Relaxed structures: Pm-3m BaZrO3(100) on I-42d CdSnAs2(110)

6 cells of BaZrO3(100) on 2 of CdSnAs2(110), with [010] along [1-10]; the film is strained by +3.2% and −4.7% in the plane and +0.7% along its normal. The learned potential PET-MAD placed the film on the substrate, for up to three pairs of terminations. DFT then relaxed up to 6 Å on each side of the interface, with the rest of the substrate held and the rest of the film rigid, and the same atoms of each slab alone.

The interface (44 As, 30 Ba, 22 Cd, 90 O, 22 Sn and 30 Zr atoms), relaxed in r2SCAN+rVV10:
238
Lattice="5.0674 7.0182 0 -9.7201 7.0182 0 0 0 57.6" pbc="T T F"
As -4.935 6.305 6.988
As 2.459 6.305 6.988
As -0.15 2.714 7.257
As -2.477 9.732 7.257
Cd -5.174 3.846 7.843
Cd 2.219 3.846 7.843
Sn -2.75 7.201 7.848
Sn 4.644 7.2 7.848
Cd -5.932 6.981 9.376
Cd 1.462 6.981 9.376
Sn -1.194 3.55 9.506
As -8.466 6.177 9.538
As -1.072 6.177 9.538
Sn -3.52 10.568 9.506
As -5.974 9.634 9.579
As 1.42 9.633 9.579
Cd -0.014 0.013 11.725
As 0.027 2.658 11.676
Sn 2.511 3.5 11.706
As -4.835 6.132 11.678
As 2.559 6.132 11.678
Cd -2.34 7.031 11.725
As -2.299 9.677 11.676
Sn 0.185 10.518 11.706
As -5.983 9.634 13.836
As 1.411 9.634 13.836
Cd -1.163 3.509 13.856
As -8.494 6.157 13.875
As -1.1 6.157 13.875
Sn -6.023 7.018 13.856
Sn 1.371 7.018 13.856
Cd -3.489 10.527 13.856
Sn 0 0 16.02
As 0.041 2.616 16.039
Cd -4.86 3.509 16.02
Cd 2.534 3.509 16.02
As -4.797 6.157 16
As 2.597 6.157 16
Sn -2.326 7.018 16.02
As -2.286 9.634 16.039
As -3.634 2.648 18.203
Sn -1.163 3.509 18.184
As -1.123 6.125 18.165
Cd -6.023 7.018 18.184
Cd 1.371 7.018 18.184
As -5.96 9.666 18.203
Sn -3.489 10.527 18.184
As -3.449 13.143 18.165
Cd 0 0 20.348
As 0.063 2.648 20.329
Sn -4.86 3.509 20.348
Sn 2.534 3.509 20.348
Cd -2.326 7.018 20.348
As -2.263 9.666 20.329
As -4.82 6.125 20.368
As 2.574 6.125 20.368
Cd -1.163 3.509 22.512
As -8.494 6.157 22.532
As -1.1 6.157 22.532
Sn -6.023 7.018 22.512
Sn 1.371 7.018 22.512
As -5.983 9.634 22.493
As 1.411 9.634 22.493
Cd -3.489 10.527 22.512
As 0.112 2.587 24.629
As 2.662 6.072 24.573
Cd 0.107 10.545 24.625
As -4.822 6.181 24.672
Sn -9.698 7.002 24.693
Sn -2.331 7.042 24.671
As -2.396 9.675 24.745
Cd -7.108 10.443 24.77
Sn -1.116 3.49 26.736
As -0.983 6.092 26.709
As 1.529 9.525 26.662
Cd 1.564 6.86 26.788
Cd -6.115 7.125 26.78
Sn -3.63 10.585 26.916
As -3.523 13.216 26.942
As -6.115 9.745 27.144
Sn -4.957 3.697 28.41
Cd -2.575 7.035 28.527
As -4.958 6.151 28.927
As -2.183 9.617 28.854
Cd 4.753 7.189 28.989
As -0.263 2.828 29.118
Sn 2.185 3.798 29.192
As 2.295 6.363 29.211
O -6.925 10.211 31.054
O -9.301 6.728 31.429
O -3.213 4.808 31.628
O -0.636 8.406 31.582
Zr -1.464 3.84 31.739
Zr -4.696 6.186 31.749
Zr 1.072 7.331 31.736
Zr -8.031 8.416 31.734
Zr -2.194 9.716 31.738
O -4.02 10.656 31.677
Zr -5.404 12.084 31.732
O -0.271 5.475 31.81
O 2.298 8.944 31.808
O -6.399 7.303 31.861
O -3.496 7.801 31.861
O -1.045 11.364 31.887
O 0.09 2.554 32.063
O 2.6 5.992 32.184
Ba -4.365 3.238 33.69
Ba -1.828 6.758 33.713
O -7.91 8.465 33.739
Ba -5.03 9.046 33.749
O -5.292 11.91 33.733
Ba -1.208 0.915 33.801
O -1.612 3.84 33.792
Ba 1.322 4.396 33.798
Ba -7.548 5.551 33.8
O -4.72 6.067 33.805
O 0.89 7.375 33.794
O -2.242 9.607 33.788
O 2.563 6.01 35.802
O 0.008 2.471 35.851
Zr -1.504 3.822 35.9
O -0.248 5.468 35.908
Zr -4.718 6.155 35.903
O -6.489 7.135 35.893
Zr 1.026 7.332 35.892
O -3.552 7.852 35.895
Zr -7.962 8.499 35.904
O 2.252 9.001 35.908
Zr -2.19 9.661 35.905
O -6.759 10.179 35.892
O -3.935 10.664 35.937
O -0.988 11.336 35.896
Zr -5.423 12.006 35.897
O -4.224 13.686 35.895
O -3.234 4.817 35.979
O -0.74 8.28 35.964
Ba -1.15 0.875 37.997
Ba -4.39 3.214 37.997
O -1.504 3.799 37.997
Ba 1.383 4.384 37.997
Ba -7.63 5.554 37.997
O -4.744 6.138 37.997
Ba -1.857 6.723 37.997
O 1.03 7.308 37.997
O -7.984 8.478 37.997
Ba -5.097 9.063 37.997
O -2.21 9.648 37.997
O -5.45 11.987 37.997
O -2.77 2.045 40.108
O 0.116 2.629 40.108
Zr -1.504 3.799 40.108
O -6.01 4.384 40.108
O -3.124 4.969 40.108
O -0.237 5.554 40.108
Zr -4.744 6.138 40.108
O 2.65 6.138 40.108
O -9.25 6.723 40.108
O -6.364 7.308 40.108
Zr 1.03 7.308 40.108
O -3.477 7.893 40.108
Zr -7.984 8.478 40.108
O -0.59 8.478 40.108
Zr -2.21 9.648 40.108
O -6.717 10.232 40.108
O -3.83 10.817 40.108
Zr -5.45 11.987 40.108
Ba -1.15 0.875 42.219
Ba -4.39 3.214 42.219
O -1.504 3.799 42.219
Ba 1.383 4.384 42.219
Ba -7.63 5.554 42.219
O -4.744 6.138 42.219
Ba -1.857 6.723 42.219
O 1.03 7.308 42.219
O -7.984 8.478 42.219
Ba -5.097 9.063 42.219
O -2.21 9.648 42.219
O -5.45 11.987 42.219
O -2.77 2.045 44.33
O 0.116 2.629 44.33
Zr -1.504 3.799 44.33
O -6.01 4.384 44.33
O -3.124 4.969 44.33
O -0.237 5.554 44.33
Zr -4.744 6.138 44.33
O 2.65 6.138 44.33
O -9.25 6.723 44.33
O -6.364 7.308 44.33
Zr 1.03 7.308 44.33
O -3.477 7.893 44.33
Zr -7.984 8.478 44.33
O -0.59 8.478 44.33
Zr -2.21 9.648 44.33
O -6.717 10.232 44.33
O -3.83 10.817 44.33
Zr -5.45 11.987 44.33
Ba -1.131 0.903 46.404
Ba -4.371 3.243 46.404
O -1.519 3.775 46.429
Ba 1.402 4.413 46.404
Ba -7.611 5.582 46.404
O -4.759 6.115 46.429
Ba -1.838 6.752 46.404
O 1.015 7.285 46.429
O -7.999 8.454 46.429
Ba -5.078 9.091 46.404
O -2.225 9.624 46.429
O -5.465 11.963 46.429
O -0.021 2.441 48.516
O -3.261 4.78 48.516
O 2.513 5.95 48.516
O -6.501 7.12 48.516
O -0.727 8.289 48.516
O -3.967 10.629 48.516
Zr -1.48 3.835 48.585
O -0.283 5.491 48.591
Zr -4.72 6.174 48.585
Zr 1.054 7.344 48.585
O -3.523 7.83 48.591
Zr -7.96 8.514 48.585
O 2.251 9 48.591
Zr -2.186 9.683 48.585
O -6.763 10.17 48.591
O -0.989 11.34 48.591
Zr -5.426 12.023 48.585
O -4.229 13.679 48.591
Ba -1.072 0.997 50.536
Ba -4.312 3.336 50.536
Ba 1.462 4.506 50.536
Ba -7.552 5.676 50.536
Ba -1.778 6.845 50.536
Ba -5.018 9.185 50.536
O -1.581 3.684 50.636
O -4.821 6.024 50.636
O 0.953 7.194 50.636
O -8.061 8.363 50.636
O -2.288 9.533 50.636
O -5.528 11.872 50.636

The strained slab of Pm-3m BaZrO3(100) alone (30 Ba, 90 O and 30 Zr atoms), relaxed in r2SCAN+rVV10:
150
Lattice="5.0674 7.0182 0 -9.7201 7.0182 0 0 0 33.6" pbc="T T F"
O 0.045 2.551 7.213
O -3.197 4.891 7.232
O 2.576 6.062 7.233
O -6.438 7.23 7.208
O -0.663 8.4 7.198
O -3.9 10.738 7.223
Zr -1.483 3.845 7.517
Zr -4.728 6.188 7.517
Zr 1.044 7.359 7.516
Zr -7.965 8.525 7.516
Zr -2.189 9.693 7.516
Zr -5.431 12.033 7.518
O -0.293 5.5 7.647
O -3.532 7.838 7.649
O 2.241 9.009 7.646
O -6.772 10.179 7.645
O -0.999 11.349 7.647
O -4.238 13.687 7.648
Ba -1.144 0.907 9.463
Ba -4.378 3.255 9.462
O -1.53 3.768 9.517
Ba 1.394 4.422 9.461
Ba -7.623 5.587 9.465
O -4.788 6.12 9.517
Ba -1.852 6.753 9.466
O 0.982 7.294 9.517
O -8.016 8.453 9.517
Ba -5.086 9.099 9.463
O -2.234 9.616 9.518
O -5.482 11.959 9.517
O -0.021 2.459 11.618
O -3.241 4.829 11.603
O 2.526 5.992 11.604
O -6.502 7.143 11.619
O -0.734 8.301 11.626
O -3.954 10.665 11.609
Zr -1.499 3.824 11.653
O -0.285 5.484 11.674
Zr -4.743 6.166 11.653
Zr 1.03 7.336 11.653
O -3.549 7.84 11.674
Zr -7.982 8.503 11.653
O 2.224 9.011 11.674
Zr -2.206 9.671 11.653
O -6.778 10.174 11.675
O -0.992 11.334 11.674
Zr -5.447 12.013 11.654
O -4.242 13.679 11.673
Ba -1.165 0.877 13.742
Ba -4.405 3.217 13.742
O -1.518 3.802 13.742
Ba 1.369 4.387 13.742
Ba -7.645 5.556 13.742
O -4.758 6.141 13.742
Ba -1.871 6.726 13.742
O 1.016 7.311 13.742
O -7.998 8.481 13.742
Ba -5.111 9.065 13.742
O -2.225 9.65 13.742
O -5.465 11.99 13.742
O -2.785 2.047 15.853
O 0.102 2.632 15.853
Zr -1.518 3.802 15.853
O -6.025 4.387 15.853
O -3.138 4.971 15.853
O -0.251 5.556 15.853
Zr -4.758 6.141 15.853
O 2.635 6.141 15.853
O -9.265 6.726 15.853
O -6.378 7.311 15.853
Zr 1.016 7.311 15.853
O -3.491 7.896 15.853
Zr -7.998 8.481 15.853
O -0.605 8.481 15.853
Zr -2.225 9.65 15.853
O -6.731 10.235 15.853
O -3.845 10.82 15.853
Zr -5.465 11.99 15.853
Ba -1.165 0.877 17.964
Ba -4.405 3.217 17.964
O -1.518 3.802 17.964
Ba 1.369 4.387 17.964
Ba -7.645 5.556 17.964
O -4.758 6.141 17.964
Ba -1.871 6.726 17.964
O 1.016 7.311 17.964
O -7.998 8.481 17.964
Ba -5.111 9.065 17.964
O -2.225 9.65 17.964
O -5.465 11.99 17.964
O -2.785 2.047 20.075
O 0.102 2.632 20.075
Zr -1.518 3.802 20.075
O -6.025 4.387 20.075
O -3.138 4.971 20.075
O -0.251 5.556 20.075
Zr -4.758 6.141 20.075
O 2.635 6.141 20.075
O -9.265 6.726 20.075
O -6.378 7.311 20.075
Zr 1.016 7.311 20.075
O -3.491 7.896 20.075
Zr -7.998 8.481 20.075
O -0.605 8.481 20.075
Zr -2.225 9.65 20.075
O -6.731 10.235 20.075
O -3.845 10.82 20.075
Zr -5.465 11.99 20.075
Ba -1.146 0.906 22.148
Ba -4.386 3.245 22.148
Ba 1.388 4.415 22.148
Ba -7.626 5.585 22.148
Ba -1.852 6.755 22.148
Ba -5.092 9.094 22.148
O -1.534 3.778 22.174
O -4.774 6.117 22.174
O 1 7.287 22.174
O -8.014 8.457 22.174
O -2.24 9.627 22.174
O -5.48 11.966 22.174
O -0.035 2.443 24.261
Zr -1.494 3.837 24.33
O -3.275 4.783 24.261
O -0.298 5.494 24.336
O 2.498 5.953 24.261
Zr -4.734 6.177 24.33
O -6.515 7.122 24.261
Zr 1.039 7.346 24.33
O -3.538 7.833 24.336
O -0.742 8.292 24.261
Zr -7.974 8.516 24.33
O 2.236 9.003 24.336
Zr -2.201 9.686 24.33
O -6.778 10.172 24.336
O -3.982 10.631 24.261
O -1.004 11.342 24.336
Zr -5.441 12.025 24.33
O -4.244 13.682 24.336
Ba -1.087 0.999 26.281
Ba -4.327 3.339 26.281
Ba 1.447 4.508 26.281
Ba -7.567 5.678 26.281
Ba -1.793 6.848 26.281
Ba -5.033 9.187 26.281
O -1.596 3.687 26.381
O -4.836 6.027 26.381
O 0.938 7.196 26.381
O -8.076 8.366 26.381
O -2.302 9.536 26.381
O -5.542 11.875 26.381

The interface (44 As, 30 Ba, 22 Cd, 90 O, 22 Sn and 30 Zr atoms), relaxed in r2SCAN+rVV10:
238
Lattice="5.0674 7.0182 0 -9.7201 7.0182 0 0 0 57.6" pbc="T T F"
As -4.935 6.305 6.635
As 2.459 6.305 6.635
As -0.15 2.714 6.904
As -2.477 9.732 6.904
Cd -5.174 3.846 7.49
Cd 2.219 3.846 7.49
Sn -2.75 7.201 7.494
Sn 4.644 7.2 7.494
Cd -5.932 6.981 9.023
Cd 1.462 6.981 9.023
Sn -1.194 3.55 9.153
As -8.466 6.177 9.185
As -1.072 6.177 9.185
As -5.974 9.634 9.225
As 1.42 9.633 9.225
Sn -3.52 10.568 9.153
As 0.027 2.658 11.323
As -4.835 6.132 11.325
As 2.559 6.132 11.325
As -2.299 9.677 11.323
Cd -0.014 0.013 11.371
Sn 2.511 3.5 11.352
Cd -2.34 7.031 11.371
Sn 0.185 10.518 11.352
Cd -1.163 3.509 13.502
As -8.494 6.157 13.522
As -1.1 6.157 13.522
Sn -6.023 7.018 13.502
Sn 1.371 7.018 13.502
As -5.983 9.634 13.483
As 1.411 9.634 13.483
Cd -3.489 10.527 13.502
As -4.797 6.157 15.647
As 2.597 6.157 15.647
Sn 0 0 15.667
As 0.041 2.616 15.686
Cd -4.86 3.509 15.667
Cd 2.534 3.509 15.667
Sn -2.326 7.018 15.667
As -2.286 9.634 15.686
Sn -1.163 3.509 17.831
As -1.123 6.125 17.811
Cd -6.023 7.018 17.831
Cd 1.371 7.018 17.831
Sn -3.489 10.527 17.831
As -3.449 13.143 17.811
As -3.634 2.648 17.85
As -5.96 9.666 17.85
Cd 0 0 19.995
As 0.063 2.648 19.975
Sn -4.86 3.509 19.995
Sn 2.534 3.509 19.995
As -4.82 6.125 20.014
As 2.574 6.125 20.014
Cd -2.326 7.018 19.995
As -2.263 9.666 19.975
As -5.983 9.634 22.139
As 1.411 9.634 22.139
Cd -1.163 3.509 22.159
As -8.494 6.157 22.178
As -1.1 6.157 22.178
Sn -6.023 7.018 22.159
Sn 1.371 7.018 22.159
Cd -3.489 10.527 22.159
Sn -0.015 0.011 24.295
Cd 2.48 3.511 24.278
As -4.755 6.124 24.267
As 2.583 6.156 24.31
Sn -2.298 7.035 24.332
As -2.279 9.655 24.33
As -0.008 2.628 24.357
Cd 0.242 10.478 24.393
As -8.483 6.165 26.418
As -5.966 9.619 26.448
Sn -1.263 3.517 26.489
As -1.111 6.142 26.507
Cd -5.941 6.925 26.46
Cd 1.411 7.018 26.527
Sn -3.503 10.564 26.468
As 1.355 9.648 26.669
Sn 2.272 3.86 28.125
Cd 4.694 7.248 28.158
Cd -2.779 7.158 28.304
As -0.047 2.818 28.728
As -2.422 9.747 28.664
Sn -5.015 3.647 28.786
As -5.116 6.215 28.79
As 2.402 6.257 28.911
O 0.61 10.116 30.604
Ba -2.033 4.041 31.672
Ba 0.483 7.631 31.723
O -2.32 7.125 31.831
O -1.435 1.185 31.88
Ba 1.151 1.813 31.885
O 0.646 4.792 31.865
Ba 3.79 5.457 31.902
O -8.446 6.142 31.89
Ba -5.264 6.706 31.94
O -5.597 9.45 31.877
Ba -2.883 9.99 31.911
O -6.473 4.756 33.404
O 1.654 9.469 33.484
Zr 0.792 4.785 33.838
O -3.662 5.309 33.8
Zr -2.39 7.085 33.832
O -1.151 8.95 33.843
Zr -1.723 1.281 33.875
Zr -8.159 5.959 33.879
O 2.114 6.537 33.865
O -6.89 7.69 33.937
Zr -5.655 9.491 33.895
O -4.346 11.206 33.941
O -0.512 3.066 33.95
Zr -4.948 3.601 34.034
O 2.414 3.597 33.999
O -4.023 8.272 33.984
O -0.071 0.116 34.184
O -0.727 6.057 34.184
O -1.845 1.357 36.035
Ba 1.179 1.888 36.024
O -4.951 3.638 35.997
Ba 3.692 5.374 36.027
O -8.034 5.849 36.031
Ba -1.97 4.246 36.069
O 0.845 4.774 36.075
Ba -5.271 6.633 36.084
O -2.456 7.137 36.059
Ba 0.464 7.615 36.064
O -5.629 9.456 36.06
Ba -2.838 9.992 36.079
O -0.084 0.107 38.147
Zr -1.704 1.277 38.147
O -3.324 2.447 38.147
O -0.437 3.031 38.147
Zr -4.944 3.616 38.147
O 2.449 3.616 38.147
O -6.564 4.786 38.147
Zr 0.83 4.786 38.147
O -3.677 5.371 38.147
Zr -8.184 5.956 38.147
O -0.79 5.956 38.147
O 2.096 6.541 38.147
Zr -2.41 7.125 38.147
O -6.917 7.71 38.147
O -4.031 8.295 38.147
O -1.144 8.88 38.147
Zr -5.651 9.465 38.147
O -4.384 11.219 38.147
O -1.704 1.277 40.258
Ba 1.183 1.862 40.258
O -4.944 3.616 40.258
Ba -2.057 4.201 40.258
O 0.83 4.786 40.258
Ba 3.716 5.371 40.258
O -8.184 5.956 40.258
Ba -5.297 6.541 40.258
O -2.41 7.125 40.258
Ba 0.476 7.71 40.258
O -5.651 9.465 40.258
Ba -2.764 10.05 40.258
O -0.084 0.107 42.369
Zr -1.704 1.277 42.369
O -3.324 2.447 42.369
O -0.437 3.031 42.369
Zr -4.944 3.616 42.369
O 2.449 3.616 42.369
O -6.564 4.786 42.369
Zr 0.83 4.786 42.369
O -3.677 5.371 42.369
Zr -8.184 5.956 42.369
O -0.79 5.956 42.369
O 2.096 6.541 42.369
Zr -2.41 7.125 42.369
O -6.917 7.71 42.369
O -4.031 8.295 42.369
O -1.144 8.88 42.369
Zr -5.651 9.465 42.369
O -4.384 11.219 42.369
O -1.704 1.277 44.48
Ba 1.183 1.862 44.48
O -4.944 3.616 44.48
Ba -2.057 4.201 44.48
O 0.83 4.786 44.48
Ba 3.716 5.371 44.48
O -8.184 5.956 44.48
Ba -5.297 6.541 44.48
O -2.41 7.125 44.48
Ba 0.476 7.71 44.48
O -5.651 9.465 44.48
Ba -2.764 10.05 44.48
O 0.028 0.26 46.607
Zr -1.723 1.25 46.569
O -3.212 2.6 46.607
O -0.391 3.091 46.552
Zr -4.963 3.59 46.569
O 2.562 3.769 46.607
Zr 0.81 4.76 46.569
O -6.452 4.939 46.607
O -3.631 5.431 46.552
Zr -8.203 5.929 46.569
O -0.678 6.109 46.607
O 2.143 6.6 46.552
Zr -2.43 7.099 46.569
O -6.871 7.77 46.552
O -3.918 8.448 46.607
O -1.097 8.94 46.552
Zr -5.67 9.438 46.569
O -4.337 11.279 46.552
O -1.679 1.308 48.702
O -4.919 3.648 48.702
O 0.855 4.817 48.702
O -8.159 5.987 48.702
O -2.385 7.157 48.702
O -5.626 9.496 48.702
Ba 1.154 1.826 48.753
Ba -2.086 4.165 48.753
Ba 3.687 5.335 48.753
Ba -5.326 6.505 48.753
Ba 0.447 7.674 48.753
Ba -2.793 10.014 48.753
O -0.389 3.094 50.583
O -3.629 5.434 50.583
O 2.145 6.604 50.583
O -6.869 7.773 50.583
O -1.095 8.943 50.583
O -4.335 11.282 50.583
Zr 0.79 4.732 50.704
Zr -2.45 7.071 50.704
Zr 3.324 8.241 50.704
Zr -5.69 9.41 50.704
Zr 0.084 10.58 50.704
Zr -3.156 12.919 50.704
O -0.016 0.199 50.982
O -3.256 2.538 50.982
O 2.517 3.708 50.982
O -6.496 4.878 50.982
O -0.723 6.047 50.982
O -3.963 8.387 50.982

The strained slab of Pm-3m BaZrO3(100) alone (30 Ba, 90 O and 30 Zr atoms), relaxed in r2SCAN+rVV10:
150
Lattice="5.0674 7.0182 0 -9.7201 7.0182 0 0 0 33.6" pbc="T T F"
O 0.756 4.743 7.24
O -2.441 7.028 7.231
O 3.304 8.207 7.227
O -5.739 9.401 7.227
O 0.022 10.589 7.232
O -3.148 12.897 7.239
Ba 3.774 5.471 7.348
Ba -5.217 6.674 7.303
Ba 0.556 7.839 7.308
Ba 1.235 1.956 7.354
Ba -2.022 4.264 7.357
Ba -2.734 10.116 7.354
Zr -1.682 1.315 9.282
O -3.321 2.496 9.307
O -0.415 2.932 9.275
Zr -4.956 3.675 9.279
Zr 0.821 4.828 9.283
O -3.886 5.446 9.279
Zr -8.155 5.973 9.282
O 1.987 6.555 9.289
O 4.892 6.988 9.346
Zr -2.371 7.149 9.279
O -6.869 7.609 9.287
O -3.998 8.341 9.302
O -1.026 8.718 9.279
Zr -5.642 9.514 9.281
O -4.524 11.239 9.276
O 2.307 3.467 9.355
O -1.03 5.636 9.38
O -1.752 11.476 9.382
O -1.736 1.264 11.432
O -4.959 3.609 11.433
O 0.816 4.795 11.437
O -8.192 5.959 11.437
O -2.434 7.122 11.432
O -5.669 9.444 11.432
Ba 1.188 1.888 11.458
Ba -2.066 4.21 11.467
Ba 3.723 5.401 11.46
Ba -5.283 6.581 11.478
Ba 0.491 7.749 11.476
Ba -2.773 10.056 11.469
O -0.093 0.115 13.538
Zr -1.713 1.284 13.538
O -3.333 2.454 13.538
O -0.446 3.039 13.538
Zr -4.953 3.624 13.538
O 2.44 3.624 13.538
O -6.573 4.794 13.538
Zr 0.821 4.794 13.538
O -3.686 5.378 13.538
Zr -8.193 5.963 13.538
O -0.799 5.963 13.538
O 2.087 6.548 13.538
Zr -2.419 7.133 13.538
O -6.926 7.718 13.538
O -4.04 8.303 13.538
O -1.153 8.888 13.538
Zr -5.66 9.472 13.538
O -4.393 11.227 13.538
O -1.713 1.284 15.649
Ba 1.174 1.869 15.649
O -4.953 3.624 15.649
Ba -2.066 4.209 15.649
O 0.821 4.794 15.649
Ba 3.707 5.378 15.649
O -8.193 5.963 15.649
Ba -5.306 6.548 15.649
O -2.419 7.133 15.649
Ba 0.467 7.718 15.649
O -5.66 9.472 15.649
Ba -2.773 10.057 15.649
O -0.093 0.115 17.76
Zr -1.713 1.284 17.76
O -3.333 2.454 17.76
O -0.446 3.039 17.76
Zr -4.953 3.624 17.76
O 2.44 3.624 17.76
O -6.573 4.794 17.76
Zr 0.821 4.794 17.76
O -3.686 5.378 17.76
Zr -8.193 5.963 17.76
O -0.799 5.963 17.76
O 2.087 6.548 17.76
Zr -2.419 7.133 17.76
O -6.926 7.718 17.76
O -4.04 8.303 17.76
O -1.153 8.888 17.76
Zr -5.66 9.472 17.76
O -4.393 11.227 17.76
O -1.713 1.284 19.871
Ba 1.174 1.869 19.871
O -4.953 3.624 19.871
Ba -2.066 4.209 19.871
O 0.821 4.794 19.871
Ba 3.707 5.378 19.871
O -8.193 5.963 19.871
Ba -5.306 6.548 19.871
O -2.419 7.133 19.871
Ba 0.467 7.718 19.871
O -5.66 9.472 19.871
Ba -2.773 10.057 19.871
O -0.4 3.099 21.944
O -3.64 5.438 21.944
O 2.134 6.608 21.944
O -6.88 7.778 21.944
O -1.106 8.947 21.944
O -4.346 11.287 21.944
O 0.019 0.268 21.998
Zr -1.732 1.258 21.96
O -3.221 2.607 21.998
Zr -4.973 3.598 21.96
O 2.553 3.777 21.998
Zr 0.801 4.767 21.96
O -6.461 4.947 21.998
Zr -8.213 5.937 21.96
O -0.687 6.116 21.998
Zr -2.439 7.107 21.96
O -3.927 8.456 21.998
Zr -5.679 9.446 21.96
O -1.688 1.316 24.093
Ba 1.145 1.833 24.144
O -4.928 3.655 24.093
Ba -2.095 4.173 24.144
O 0.845 4.825 24.093
Ba 3.678 5.342 24.144
O -8.168 5.995 24.093
Ba -5.335 6.512 24.144
O -2.394 7.164 24.093
Ba 0.438 7.682 24.144
O -5.635 9.504 24.093
Ba -2.802 10.021 24.144
O -0.398 3.102 25.975
O -3.638 5.441 25.975
O 2.136 6.611 25.975
O -6.878 7.781 25.975
O -1.104 8.95 25.975
O -4.344 11.29 25.975
Zr 0.781 4.739 26.096
Zr -2.459 7.079 26.096
Zr 3.315 8.248 26.096
Zr -5.699 9.418 26.096
Zr 0.075 10.588 26.096
Zr -3.165 12.927 26.096
O -0.025 0.206 26.373
O -3.265 2.546 26.373
O 2.508 3.716 26.373
O -6.505 4.885 26.373
O -0.732 6.055 26.373
O -3.972 8.395 26.373
